Relaxed crystal structures

Ti36SnSi17N18 (P-6m2), relaxed in r2SCAN:
{"group": "P-6m2", "cell": {"a": 8.936, "c": 12.848}, "sites": [["Sn", "1a", 0, 0, 0], ["Si", "1c", "1/3", "2/3", 0], ["Si", "1e", "2/3", "1/3", 0], ["Si", "6l", 0.3357, -0.0056, 0], ["Ti", "6n", 0.1138, 0.8862, 0.1624], ["Ti", "6n", 0.4441, 0.5559, 0.1593], ["Ti", "6n", 0.7781, 0.2219, 0.1566], ["N", "6n", 0.2229, 0.7771, 0.2526], ["N", "6n", 0.5558, 0.4442, 0.2501], ["N", "6n", 0.8885, 0.1115, 0.2516], ["Ti", "2g", 0, 0, 0.3438], ["Ti", "2h", "1/3", "2/3", 0.3446], ["Ti", "2i", "2/3", "1/3", 0.3412], ["Ti", "12o", 0.3343, 0.001, 0.3437], ["Si", "3k", 0.1114, 0.8886, 0.5], ["Si", "3k", 0.4452, 0.5548, 0.5], ["Si", "3k", 0.7762, 0.2238, 0.5]]}

Ti36SnSi17N18 (P-6m2), relaxed in PBEsol:
{"group": "P-6m2", "cell": {"a": 8.873, "c": 12.797}, "sites": [["Sn", "1a", 0, 0, 0], ["Si", "1c", "1/3", "2/3", 0], ["Si", "1e", "2/3", "1/3", 0], ["Si", "6l", 0.3363, -0.0046, 0], ["Ti", "6n", 0.1137, 0.8863, 0.1626], ["Ti", "6n", 0.4441, 0.5559, 0.1598], ["Ti", "6n", 0.778, 0.222, 0.1575], ["N", "6n", 0.2229, 0.7771, 0.2526], ["N", "6n", 0.5558, 0.4442, 0.2501], ["N", "6n", 0.8886, 0.1114, 0.2514], ["Ti", "2g", 0, 0, 0.3431], ["Ti", "2h", "1/3", "2/3", 0.3441], ["Ti", "2i", "2/3", "1/3", 0.3412], ["Ti", "12o", 0.3342, 0.0009, 0.3431], ["Si", "3k", 0.1112, 0.8888, 0.5], ["Si", "3k", 0.4453, 0.5547, 0.5], ["Si", "3k", 0.7766, 0.2234, 0.5]]}

YTi36Si17N18 (P-6m2), relaxed in r2SCAN:
{"group": "P-6m2", "cell": {"a": 8.939, "c": 12.91}, "sites": [["Y", "1a", 0, 0, 0], ["Si", "1c", "1/3", "2/3", 0], ["Si", "1e", "2/3", "1/3", 0], ["Si", "6l", 0.3215, -0.0136, 0], ["Ti", "6n", 0.1139, 0.8861, 0.1691], ["Ti", "6n", 0.4439, 0.5561, 0.1585], ["Ti", "6n", 0.7804, 0.2196, 0.1554], ["N", "6n", 0.2227, 0.7773, 0.2539], ["N", "6n", 0.5558, 0.4442, 0.2485], ["N", "6n", 0.888, 0.112, 0.2555], ["Ti", "2g", 0, 0, 0.348], ["Ti", "2h", "1/3", "2/3", 0.3434], ["Ti", "2i", "2/3", "1/3", 0.3384], ["Ti", "12o", 0.3368, 0.002, 0.3453], ["Si", "3k", 0.1138, 0.8862, 0.5], ["Si", "3k", 0.4431, 0.5569, 0.5], ["Si", "3k", 0.7721, 0.2279, 0.5]]}

Ti36Si17BiN18 (P-6m2), relaxed in r2SCAN:
{"group": "P-6m2", "cell": {"a": 8.955, "c": 12.845}, "sites": [["Bi", "1a", 0, 0, 0], ["Si", "1c", "1/3", "2/3", 0], ["Si", "1e", "2/3", "1/3", 0], ["Si", "6l", 0.3439, -0.0047, 0], ["Ti", "6n", 0.1152, 0.8848, 0.1622], ["Ti", "6n", 0.4439, 0.5561, 0.1611], ["Ti", "6n", 0.7779, 0.2221, 0.1568], ["N", "6n", 0.223, 0.777, 0.2536], ["N", "6n", 0.5559, 0.4441, 0.2506], ["N", "6n", 0.8886, 0.1114, 0.2511], ["Ti", "2g", 0, 0, 0.3425], ["Ti", "2h", "1/3", "2/3", 0.3459], ["Ti", "2i", "2/3", "1/3", 0.3416], ["Ti", "12o", 0.334, 0.0013, 0.3437], ["Si", "3k", 0.1105, 0.8895, 0.5], ["Si", "3k", 0.4465, 0.5535, 0.5], ["Si", "3k", 0.7765, 0.2235, 0.5]]}

MgTi36Si17N18 (P-6m2), relaxed in r2SCAN:
{"group": "P-6m2", "cell": {"a": 8.917, "c": 12.865}, "sites": [["Mg", "1a", 0, 0, 0], ["Si", "1c", "1/3", "2/3", 0], ["Si", "1e", "2/3", "1/3", 0], ["Si", "6l", 0.3197, -0.0074, 0], ["Ti", "6n", 0.1124, 0.8876, 0.1651], ["Ti", "6n", 0.4444, 0.5556, 0.1567], ["Ti", "6n", 0.779, 0.221, 0.1563], ["N", "6n", 0.2227, 0.7773, 0.2515], ["N", "6n", 0.5557, 0.4443, 0.249], ["N", "6n", 0.8882, 0.1118, 0.2534], ["Ti", "2g", 0, 0, 0.3463], ["Ti", "2h", "1/3", "2/3", 0.3427], ["Ti", "2i", "2/3", "1/3", 0.3402], ["Ti", "12o", 0.3353, 0.0008, 0.344], ["Si", "3k", 0.1128, 0.8872, 0.5], ["Si", "3k", 0.4435, 0.5565, 0.5], ["Si", "3k", 0.7749, 0.2251, 0.5]]}

CaTi36Si17N18 (P-6m2), relaxed in r2SCAN:
{"group": "P-6m2", "cell": {"a": 8.939, "c": 12.892}, "sites": [["Ca", "1a", 0, 0, 0], ["Si", "1c", "1/3", "2/3", 0], ["Si", "1e", "2/3", "1/3", 0], ["Si", "6l", 0.3227, -0.0113, 0], ["Ti", "6n", 0.1142, 0.8858, 0.1679], ["Ti", "6n", 0.444, 0.556, 0.1585], ["Ti", "6n", 0.78, 0.22, 0.1558], ["N", "6n", 0.2225, 0.7775, 0.2534], ["N", "6n", 0.5558, 0.4442, 0.2489], ["N", "6n", 0.888, 0.112, 0.2548], ["Ti", "2g", 0, 0, 0.3468], ["Ti", "2h", "1/3", "2/3", 0.3434], ["Ti", "2i", "2/3", "1/3", 0.3391], ["Ti", "12o", 0.3361, 0.0017, 0.3447], ["Si", "3k", 0.1126, 0.8874, 0.5], ["Si", "3k", 0.4434, 0.5566, 0.5], ["Si", "3k", 0.7737, 0.2263, 0.5]]}

HfTi36Si17N18 (P-6m2), relaxed in PBEsol:
{"group": "P-6m2", "cell": {"a": 8.853, "c": 12.865}, "sites": [["Hf", "1a", 0, 0, 0], ["Si", "1c", "1/3", "2/3", 0], ["Si", "1e", "2/3", "1/3", 0], ["Si", "6l", 0.3182, -0.0092, 0], ["Ti", "6n", 0.1126, 0.8874, 0.1681], ["Ti", "6n", 0.4443, 0.5557, 0.1575], ["Ti", "6n", 0.7796, 0.2204, 0.157], ["N", "6n", 0.2231, 0.7769, 0.2525], ["N", "6n", 0.5558, 0.4442, 0.2488], ["N", "6n", 0.8881, 0.1119, 0.2547], ["Ti", "2g", 0, 0, 0.347], ["Ti", "2h", "1/3", "2/3", 0.3424], ["Ti", "2i", "2/3", "1/3", 0.3396], ["Ti", "12o", 0.3362, 0.0009, 0.344], ["Si", "3k", 0.1137, 0.8863, 0.5], ["Si", "3k", 0.443, 0.557, 0.5], ["Si", "3k", 0.7745, 0.2255, 0.5]]}

MgTi36SnSi16N18 (P-6m2), relaxed in r2SCAN:
{"group": "P-6m2", "cell": {"a": 8.936, "c": 12.928}, "sites": [["Sn", "1a", 0, 0, 0], ["Mg", "1c", "1/3", "2/3", 0], ["Si", "1e", "2/3", "1/3", 0], ["Si", "6l", 0.3416, -0.0096, 0], ["Ti", "6n", 0.1149, 0.8851, 0.1619], ["Ti", "6n", 0.4455, 0.5545, 0.1664], ["Ti", "6n", 0.778, 0.222, 0.1567], ["N", "6n", 0.2223, 0.7777, 0.2558], ["N", "6n", 0.5561, 0.4439, 0.2518], ["N", "6n", 0.8887, 0.1113, 0.251], ["Ti", "2g", 0, 0, 0.3417], ["Ti", "2h", "1/3", "2/3", 0.3477], ["Ti", "2i", "2/3", "1/3", 0.3418], ["Ti", "12o", 0.3335, 0.0019, 0.345], ["Si", "3k", 0.1086, 0.8914, 0.5], ["Si", "3k", 0.4467, 0.5533, 0.5], ["Si", "3k", 0.7754, 0.2246, 0.5]]}

ScTi36Si17N18 (P-6m2), relaxed in r2SCAN:
{"group": "P-6m2", "cell": {"a": 8.919, "c": 12.899}, "sites": [["Sc", "1a", 0, 0, 0], ["Si", "1c", "1/3", "2/3", 0], ["Si", "1e", "2/3", "1/3", 0], ["Si", "6l", 0.3172, -0.0102, 0], ["Ti", "6n", 0.1125, 0.8875, 0.1677], ["Ti", "6n", 0.4443, 0.5557, 0.1569], ["Ti", "6n", 0.7801, 0.2199, 0.1556], ["N", "6n", 0.2228, 0.7772, 0.2525], ["N", "6n", 0.5558, 0.4442, 0.2484], ["N", "6n", 0.888, 0.112, 0.255], ["Ti", "2g", 0, 0, 0.348], ["Ti", "2h", "1/3", "2/3", 0.3424], ["Ti", "2i", "2/3", "1/3", 0.339], ["Ti", "12o", 0.3362, 0.0011, 0.3445], ["Si", "3k", 0.1137, 0.8863, 0.5], ["Si", "3k", 0.443, 0.557, 0.5], ["Si", "3k", 0.7738, 0.2262, 0.5]]}

MgTi36InSi16N18 (P-6m2), relaxed in r2SCAN:
{"group": "P-6m2", "cell": {"a": 8.931, "c": 12.948}, "sites": [["In", "1a", 0, 0, 0], ["Mg", "1c", "1/3", "2/3", 0], ["Si", "1e", "2/3", "1/3", 0], ["Si", "6l", 0.3374, -0.0118, 0], ["Ti", "6n", 0.1149, 0.8851, 0.163], ["Ti", "6n", 0.4455, 0.5545, 0.1662], ["Ti", "6n", 0.7781, 0.2219, 0.1563], ["N", "6n", 0.2223, 0.7777, 0.2558], ["N", "6n", 0.5561, 0.4439, 0.2514], ["N", "6n", 0.8885, 0.1115, 0.2511], ["Ti", "2g", 0, 0, 0.342], ["Ti", "2h", "1/3", "2/3", 0.3471], ["Ti", "2i", "2/3", "1/3", 0.3412], ["Ti", "12o", 0.3335, 0.002, 0.345], ["Si", "3k", 0.1084, 0.8916, 0.5], ["Si", "3k", 0.447, 0.553, 0.5], ["Si", "3k", 0.7749, 0.2251, 0.5]]}

MgTi36CdSi16N18 (P-6m2), relaxed in r2SCAN:
{"group": "P-6m2", "cell": {"a": 8.93, "c": 12.947}, "sites": [["Cd", "1a", 0, 0, 0], ["Mg", "1c", "1/3", "2/3", 0], ["Si", "1e", "2/3", "1/3", 0], ["Si", "6l", 0.333, -0.013, 0], ["Ti", "6n", 0.1145, 0.8855, 0.1636], ["Ti", "6n", 0.4456, 0.5544, 0.1656], ["Ti", "6n", 0.7782, 0.2218, 0.1567], ["N", "6n", 0.2222, 0.7778, 0.2553], ["N", "6n", 0.5561, 0.4439, 0.2512], ["N", "6n", 0.8884, 0.1116, 0.2513], ["Ti", "2g", 0, 0, 0.3418], ["Ti", "2h", "1/3", "2/3", 0.3469], ["Ti", "2i", "2/3", "1/3", 0.3408], ["Ti", "12o", 0.3339, 0.0019, 0.3448], ["Si", "3k", 0.1092, 0.8908, 0.5], ["Si", "3k", 0.4461, 0.5539, 0.5], ["Si", "3k", 0.7747, 0.2253, 0.5]]}

MgTi36InSi16N18 (Pm), relaxed in r2SCAN:
{"group": "Pm", "cell": {"a": 8.93, "b": 12.94, "c": 8.938, "beta": 119.99}, "sites": [["In", "1a", 0.0043, 0, -0.0038], ["Mg", "1a", 0.3367, 0, -0.0012], ["Si", "1a", 0.6523, 0, -0.0139], ["Si", "1a", 0.0086, 0, 0.3375], ["Si", "1a", 0.34, 0, 0.3308], ["Si", "1a", 0.6537, 0, 0.3281], ["Si", "1a", 0.0141, 0, 0.6787], ["Si", "1a", 0.3395, 0, 0.6788], ["Si", "1a", 0.6624, 0, 0.6687], ["Ti", "2c", 0.1149, 0.1632, 0.2262], ["Ti", "2c", 0.7728, 0.1638, 0.886], ["Ti", "2c", 0.1112, 0.1702, 0.8855], ["Ti", "2c", 0.445, 0.165, 0.2247], ["Ti", "2c", 0.4455, 0.1663, 0.8868], ["Ti", "2c", 0.7758, 0.156, 0.2204], ["Ti", "2c", 0.113, 0.1584, 0.5577], ["Ti", "2c", 0.4441, 0.1583, 0.5553], ["Ti", "2c", 0.7782, 0.1566, 0.5562], ["N", "2c", 0.2226, 0.2554, 0.1119], ["N", "2c", 0.5571, 0.2533, 0.1118], ["N", "2c", 0.8886, 0.2514, 0.1116], ["N", "2c", 0.2229, 0.2519, 0.4455], ["N", "2c", 0.5563, 0.2517, 0.4452], ["N", "2c", 0.8888, 0.2493, 0.444], ["N", "2c", 0.2224, 0.2555, 0.7756], ["N", "2c", 0.5548, 0.2541, 0.7764], ["N", "2c", 0.8877, 0.2533, 0.7762], ["Ti", "2c", -0.0008, 0.3456, 0.0006], ["Ti", "2c", 0.3346, 0.3471, 0.0007], ["Ti", "2c", 0.6685, 0.3452, 0.0018], ["Ti", "2c", -0.0008, 0.3417, 0.3335], ["Ti", "2c", 0.3339, 0.3454, 0.3344], ["Ti", "2c", 0.6687, 0.3425, 0.3342], ["Ti", "2c", -0.0017, 0.3451, 0.6636], ["Ti", "2c", 0.3328, 0.3455, 0.6647], ["Ti", "2c", 0.6665, 0.3439, 0.6653], ["Si", "1b", 0.1086, 0.5, 0.2256], ["Si", "1b", 0.4504, 0.5, 0.2267], ["Si", "1b", 0.7812, 0.5, 0.2267], ["Si", "1b", 0.1078, 0.5, 0.5496], ["Si", "1b", 0.4465, 0.5, 0.5556], ["Si", "1b", 0.7748, 0.5, 0.5518], ["Si", "1b", 0.1086, 0.5, 0.8866], ["Si", "1b", 0.4465, 0.5, 0.8882], ["Si", "1b", 0.7757, 0.5, 0.8865]]}

MgTi36InSi16N18 (Amm2), relaxed in r2SCAN:
{"group": "Amm2", "cell": {"a": 12.944, "b": 8.935, "c": 15.467}, "sites": [["Mg", "2a", 0, 0, 0], ["Ti", "4c", 0.1553, 0, 0.4443], ["Ti", "4c", 0.1579, 0, 0.779], ["Ti", "4c", 0.1633, 0, 0.1125], ["Ti", "4c", 0.3366, 0, 0.3309], ["Ti", "4c", 0.3411, 0, 0.6663], ["Ti", "4c", 0.3443, 0, 0.0006], ["Ti", "8f", 0.155, 0.168, 0.6111], ["Ti", "8f", 0.1557, 0.1678, 0.2779], ["Ti", "8f", 0.1639, 0.1677, 0.9431], ["Ti", "8f", 0.3375, 0.1688, 0.502], ["Ti", "8f", 0.3422, 0.1677, 0.1669], ["Ti", "8f", 0.3449, 0.1674, 0.8327], ["In", "2b", 0.5, 0, 0.4436], ["Si", "2a", 0, 0, 0.3327], ["Si", "2a", 0, 0, 0.6693], ["Si", "2b", 0.5, 0, 0.1128], ["Si", "2b", 0.5, 0, 0.775], ["Si", "4d", 0, 0.1569, 0.1641], ["Si", "4d", 0, 0.1643, 0.8392], ["Si", "4d", 0, 0.1771, 0.4959], ["Si", "4e", 0.5, 0.1606, 0.2751], ["Si", "4e", 0.5, 0.1671, 0.9481], ["Si", "4e", 0.5, 0.1685, 0.6115], ["N", "4c", 0.2468, 0, 0.5563], ["N", "4c", 0.249, 0, 0.2221], ["N", "4c", 0.2536, 0, 0.888], ["N", "8f", 0.2492, 0.1663, 0.7223], ["N", "8f", 0.2496, 0.1667, 0.3884], ["N", "8f", 0.2507, 0.1667, 0.0563]]}
